Relaxed structures from a DFT study of the aqueous cleavage of the Nb-N bond of NbO(OH)2-NHNbO(OH)2 (a cluster model of the oxidised surface of a nitride of Nb) by HF with H3O⁺; 3 further explicit waters, its parts already together

They can include metastable forms and fragments. Learned potentials proposed many of the starting structures.

The reactants' complex (1 F, 15 H, 1 N, 2 Nb and 10 O atoms, charge +1, singlet), relaxed in B3LYP-D4 in a continuum of water:
29
pbc="F F F"
O -2.148 -1.543 2.814
Nb -1.226 -1.069 1.453
O 0.064 -2.525 1.272
O -2.17 -1.324 -0.233
N 0.527 0.141 1.957
Nb 2 0.772 0.418
O 0.969 2.335 0.181
O 3.42 1.328 1.221
O 2.405 0.365 -1.452
F -1.5 2.385 -0.538
O -2.029 0.98 1.48
O -1.752 0.494 -2.072
O 2.357 -1.4 0.706
O 0.438 -0.051 -3.248
H 0.138 -3.217 1.951
H -3.069 -1.696 -0.249
H 0.219 1.005 2.415
H -0.858 0.294 -2.554
H 3.31 0.187 -1.757
H 0.02 2.392 -0.138
H -2.978 1.039 1.677
H -1.85 1.588 0.683
H 1.043 -0.386 2.673
H -1.93 -0.261 -1.427
H -1.633 1.339 -1.476
H 1.554 -1.978 0.869
H 2.89 -1.83 0.017
H 1.196 0.113 -2.628
H 0.594 0.523 -4.015

The products' complex (1 F, 15 H, 1 N, 2 Nb and 10 O atoms, charge +1, singlet), relaxed in B3LYP-D4 in a continuum of water:
29
pbc="F F F"
O 1.522 -1.597 0.569
Nb 0.351 -0.614 1.389
O 0.991 1.181 0.913
O 0.897 -0.793 3.217
N -1.104 -2.318 1.81
Nb 1.835 0.13 -2.954
O 2.214 1.597 -4.159
O 0.116 -0.041 -2.682
O 2.884 -0.789 -1.653
F 2.132 -1.207 -4.328
O -0.995 -0.536 -0.322
O -3.198 0.902 0.255
O 1.995 1.763 -1.446
O -1.451 0.616 2.328
H 0.517 1.959 1.251
H 0.411 -0.431 3.975
H -1.455 -2.745 0.948
H -4.063 0.461 0.24
H 2.451 -1.154 -0.84
H 3.089 2.012 -4.227
H -1.838 -0.018 -0.255
H -0.583 -0.35 -1.215
H -0.657 -3.063 2.354
H -1.831 0.313 3.168
H -3.337 1.765 -0.167
H 1.601 2.61 -1.711
H 1.638 1.552 -0.529
H -1.923 -2.014 2.345
H -2.209 0.81 1.727

An intermediate (1 F, 15 H, 1 N, 2 Nb and 10 O atoms, charge +1, singlet), relaxed in B3LYP-D4 in a continuum of water:
29
pbc="F F F"
O -3.166 -0.381 1.611
Nb -1.569 -0.644 1.048
O -2.219 -0.661 -1.051
O -1.179 -2.525 0.744
N -0.644 1.21 0.316
Nb 1.471 1.082 -0.283
O 1.673 -0.741 0.107
O 1.163 3.344 -0.014
O 1.121 1.075 -1.984
F 3.28 1.76 -0.175
O -0.498 -0.336 2.65
O -0.429 -1.08 -2.858
O 1.63 1.244 2.07
O 0.755 -2.889 -1.133
H -1.534 -0.822 -1.796
H -1.877 -3.193 0.847
H -1.183 1.591 -0.468
H 0.37 3.779 -0.368
H 1.236 -3.731 -1.139
H -0.734 1.889 1.08
H 1.915 3.91 -0.261
H -0.926 -0.062 3.478
H 0.03 -2.974 -0.466
H 1.441 -1.562 -0.415
H 0.155 -0.304 -2.708
H 1.555 2.121 2.478
H -2.814 0.044 -1.354
H 0.053 -1.825 -2.434
H 0.923 0.681 2.478
